Relaxed structures: P-3m1 Pr2O3(0001) on P42/mnm MgSb2O6(001)

5 cells of Pr2O3(0001) on 3 of MgSb2O6(001), with [1-100] along [110]; the film is strained by +1.7% and −2.2% in the plane and +0.6% along its normal. The learned potential PET-MAD placed the film on the substrate, for up to three pairs of terminations. DFT then relaxed up to 6 Å on each side of the interface, with the rest of the substrate held and the rest of the film rigid, and the same atoms of each slab alone.

The interface (12 Mg, 117 O, 30 Pr and 24 Sb atoms), relaxed in r2SCAN+rVV10:
183
Lattice="4.6503 4.6503 0 -9.3006 4.6503 0 0 0 50.4" pbc="T T F"
O -5.927 3.37 7.224
O -1.277 3.37 7.224
O -8.02 5.928 7.227
O -3.37 5.928 7.227
O 1.28 5.928 7.227
O -5.927 8.02 7.224
Sb 0 0 7.663
Sb -4.65 4.65 7.663
Sb 0 4.65 7.663
Mg -2.326 2.324 8.838
Mg 2.325 2.324 8.838
Mg -2.326 6.974 8.838
O -0.915 0.913 9.139
O -3.736 3.735 9.139
O 0.914 3.735 9.139
O -5.565 5.564 9.139
O -0.915 5.564 9.139
O -3.736 8.385 9.139
O 1.405 1.403 10.636
O -6.056 3.246 10.635
O -1.405 3.246 10.635
O 3.245 3.246 10.635
O -3.246 6.054 10.636
O 1.405 6.054 10.636
Sb -4.649 4.649 10.675
Sb 0.001 4.649 10.675
Sb -4.649 9.299 10.675
O -0.921 0.924 12.14
Sb -2.325 2.325 12.134
Sb 2.326 2.325 12.134
O -3.727 3.727 12.141
O 0.923 3.727 12.141
O -5.572 5.574 12.14
O -0.921 5.574 12.14
Sb -2.325 6.975 12.134
O -3.727 8.378 12.141
Mg 0 0 13.703
O 1.437 1.437 13.703
O -6.087 3.213 13.703
O -1.437 3.213 13.703
O 3.213 3.213 13.703
Mg -4.65 4.65 13.703
Mg 0 4.65 13.703
O -3.213 6.087 13.703
O 1.437 6.087 13.703
O -0.921 0.921 15.289
Sb -2.325 2.325 15.254
Sb 2.325 2.325 15.254
O -3.729 3.729 15.289
O 0.921 3.729 15.289
O -5.571 5.571 15.289
O -0.921 5.571 15.289
Sb -2.325 6.975 15.254
O -3.729 8.38 15.289
O 1.404 1.404 16.745
O -6.055 3.246 16.745
O -1.404 3.246 16.745
O 3.246 3.246 16.745
O -3.246 6.055 16.745
O 1.404 6.055 16.745
Sb 0 0 16.78
Sb -4.65 4.65 16.78
Sb 0 4.65 16.78
O -0.888 0.888 18.33
Mg -2.325 2.325 18.33
Mg 2.325 2.325 18.33
O -3.762 3.762 18.33
O 0.888 3.762 18.33
O -5.539 5.539 18.33
O -0.888 5.539 18.33
Mg -2.325 6.975 18.33
O -3.762 8.412 18.33
Sb 0.008 0.009 19.896
O 1.389 1.43 19.898
O -6.073 3.233 19.895
O -1.4 3.264 19.906
Sb -4.672 4.629 19.887
Sb 0.009 4.658 19.895
O -3.27 6.032 19.896
O 1.43 6.039 19.896
O -6.034 7.897 19.906
O -0.876 0.965 21.395
Sb -2.316 2.326 21.364
Sb 2.327 2.336 21.365
O -3.776 3.672 21.37
O 0.965 3.774 21.398
O -5.631 5.524 21.372
O -0.894 5.6 21.381
Sb -2.355 6.947 21.359
O -3.7 8.409 21.383
O -1.35 3.358 22.842
O -3.369 5.935 22.815
O -5.944 7.943 22.857
O 1.492 1.533 22.973
O 1.531 6.151 22.974
O -1.569 7.732 22.978
Mg -4.806 4.497 23.081
Mg 0.094 4.749 23.148
Mg 0.091 0.093 23.155
Sb -2.198 2.626 24.391
Sb -2.588 6.699 24.389
Sb -6.7 7.103 24.398
O -3.811 3.597 24.626
O -5.728 5.486 24.646
O -1.07 1.018 24.736
O 1.005 3.583 24.736
O -1.056 5.598 24.74
O -3.691 8.231 24.759
O -3.323 5.96 26.078
O -1.7 2.943 26.242
O 2.917 2.947 26.254
Pr 0.553 1.994 26.725
Pr 1.973 5.24 26.708
Pr -5.069 4.335 26.818
Pr -1.458 5.145 27.274
Pr -4.174 7.82 27.259
O -7.346 4.949 27.391
O 0.292 6.67 27.384
O -0.846 0.53 28.1
O 0.562 3.844 28.11
O -5.117 6.079 28.546
O -2.094 7.194 28.621
O -2.765 3.921 28.831
Pr -4.363 2.246 29.928
Pr -7.037 4.859 29.927
Pr -0.755 3.039 30.107
Pr 3.016 3.923 30.122
Pr -3.377 5.825 30.163
O 1.457 2.311 30.626
O -4.129 8.09 30.647
O -2.292 1.397 30.688
O -1.121 5.193 30.74
O -5.043 4.223 30.793
O -0.633 3.052 32.518
O 3.087 3.982 32.518
O -7.144 4.912 32.518
O -3.423 5.842 32.518
O 0.297 6.772 32.518
Pr -2.214 1.471 33.171
Pr 1.506 2.401 33.171
Pr -5.004 4.261 33.171
Pr -1.284 5.191 33.171
Pr -4.074 7.981 33.171
O -0.024 0.867 34.672
O -2.815 3.657 34.672
O 0.906 4.587 34.672
O -5.605 6.447 34.672
O -1.885 7.378 34.672
Pr -0.623 3.061 36.171
Pr 3.097 3.991 36.171
Pr -7.134 4.921 36.171
Pr -3.414 5.851 36.171
Pr 0.307 6.781 36.171
O -2.205 1.479 36.826
O 1.515 2.409 36.826
O -4.995 4.269 36.826
O -1.275 5.199 36.826
O -4.065 7.989 36.826
O -0.615 3.068 38.617
O 3.105 3.998 38.617
O -7.125 4.928 38.617
O -3.405 5.858 38.617
O 0.315 6.788 38.617
Pr -2.198 1.487 39.304
Pr 1.522 2.417 39.304
Pr -4.988 4.277 39.304
Pr -1.268 5.207 39.304
Pr -4.058 7.997 39.304
O 0.017 0.904 40.827
O -2.773 3.694 40.827
O 0.947 4.624 40.827
O -5.563 6.484 40.827
O -1.843 7.414 40.827
Pr -4.267 2.209 42.387
Pr -0.547 3.139 42.387
Pr 3.173 4.069 42.387
Pr -7.057 4.999 42.387
Pr -3.337 5.929 42.387
O -2.125 1.558 43.045
O 1.595 2.488 43.045
O -4.915 4.348 43.045
O -1.195 5.278 43.045
O -3.985 8.068 43.045

The strained slab of P-3m1 Pr2O3(0001) alone (45 O and 30 Pr atoms), relaxed in r2SCAN+rVV10:
75
Lattice="4.6503 4.6503 0 -9.3006 4.6503 0 0 0 30.24" pbc="T T F"
O -0.739 2.932 6.867
O 2.981 3.862 6.867
O -7.25 4.792 6.867
O -3.529 5.722 6.867
O 0.191 6.652 6.867
Pr -2.321 1.351 7.514
Pr 1.4 2.281 7.514
Pr -5.111 4.141 7.514
Pr -1.391 5.071 7.514
Pr -4.181 7.861 7.514
O -0.088 0.793 9.045
O -2.878 3.584 9.045
O 0.842 4.514 9.045
O -5.668 6.374 9.045
O -1.948 7.304 9.045
Pr -0.671 3 10.542
Pr 3.049 3.93 10.542
Pr -7.181 4.86 10.542
Pr -3.461 5.79 10.542
Pr 0.259 6.721 10.542
O -2.251 1.42 11.202
O 1.469 2.35 11.202
O -5.041 4.21 11.202
O -1.321 5.14 11.202
O -4.111 7.931 11.202
O -0.657 3.015 12.967
O 3.064 3.945 12.967
O -7.167 4.875 12.967
O -3.447 5.805 12.967
O 0.273 6.735 12.967
Pr -2.237 1.434 13.62
Pr 1.483 2.364 13.62
Pr -5.027 4.224 13.62
Pr -1.307 5.154 13.62
Pr -4.097 7.944 13.62
O -0.048 0.83 15.12
O -2.838 3.62 15.12
O 0.882 4.55 15.12
O -5.628 6.41 15.12
O -1.908 7.34 15.12
Pr -0.647 3.024 16.62
Pr 3.073 3.954 16.62
Pr -7.157 4.884 16.62
Pr -3.437 5.814 16.62
Pr 0.283 6.744 16.62
O -2.229 1.442 17.275
O 1.492 2.372 17.275
O -5.019 4.232 17.275
O -1.299 5.162 17.275
O -4.089 7.952 17.275
O -0.638 3.03 19.065
O 3.082 3.961 19.065
O -7.149 4.891 19.065
O -3.429 5.821 19.065
O 0.292 6.751 19.065
Pr -2.221 1.45 19.752
Pr 1.499 2.38 19.752
Pr -5.011 4.24 19.752
Pr -1.291 5.17 19.752
Pr -4.081 7.96 19.752
O -0.006 0.867 21.275
O -2.796 3.657 21.275
O 0.924 4.587 21.275
O -5.587 6.447 21.275
O -1.866 7.377 21.275
Pr -4.29 2.172 22.836
Pr -0.57 3.102 22.836
Pr 3.15 4.032 22.836
Pr -7.08 4.962 22.836
Pr -3.36 5.892 22.836
O -2.148 1.521 23.493
O 1.572 2.451 23.493
O -4.939 4.311 23.493
O -1.218 5.241 23.493
O -4.008 8.031 23.493
